Tetragonal LuCr4C4 from first principles

LuCr4C4 was derived from YCr4C4 (I4/m; itself a constructed crystal) by replacing Y by Lu.

The geometry is from PBEsol (VASP, 520 eV cutoff) under symmetry constraints. Values from the machine-learned potential SevenNet-0 and r2SCAN (VASP) follow a separate relaxation.

Computing times, on virtual CPUs of a shared Intel Xeon server
Method | k-points | One run
PBEsol (VASP) | 10×10×10 | not given
r2SCAN (VASP) | 10×10×10 | not given
SevenNet-0 | n/a | under 1 s on 1 CPU
PBEsol+DMFT (w2dynamics) | 12×12×12 | 12 min on 8 CPUs
One run is the wall time to compute the 9-atom cell from scratch, at fixed geometry with those k-points, plus any analysis of its bands, orbitals and charges, which differs between methods. DMFT's k-points and times are for primitive cells, which can have fewer atoms, and one run covers its bands and all the iterations of its loop.

The properties listed below are for a state with no moment on Cr. The formation energy's elemental references include diamond-cubic C. The density of states is a broadened average over interpolated bands, and can be 20% or more from the value at the Fermi level itself.

The crystal is tetragonal (I4/m). Its primitive cell in extended XYZ format, in Å:
9
Lattice="-3.8638 3.8638 1.5431 3.8638 -3.8638 1.5431 3.8638 3.8638 -1.5431" pbc="T T T"
C 4.616 2.018 0
C -0.752 1.846 1.543
C 2.018 3.111 0
C 1.846 0.752 1.543
Cr 2.834 1.399 0
Cr 1.03 2.465 1.543
Cr 1.399 4.894 0
Cr 2.465 -1.03 1.543
Lu 0 0 0

At 0 K, SevenNet-0 finds no imaginary vibration in a supercell of 72 atoms.

Method | Formation energy (eV/atom) | Volume per atom (Å³) | Bulk modulus (GPa) | Density of states at E_F (states/eV per atom)
PBEsol | −0.266 | 10.24 | n/a | 0.79
SevenNet-0 | −0.331 | 10.45 | 166 | n/a
r2SCAN | −0.164 | 10.55 | n/a | 0.77

It has no band gap in PBEsol, and the states at the Fermi level are mainly Cr d. Dynamical mean-field theory (PBEsol+DMFT in w2dynamics; U = 4.5 eV and J = 0.7 eV on Cr d; no 4f states) describes the paramagnet at 600 K. Such results depend on U and J. The paramagnet is a Fermi liquid. It has a mass enhancement of 1.3 and no large unscreened d moment.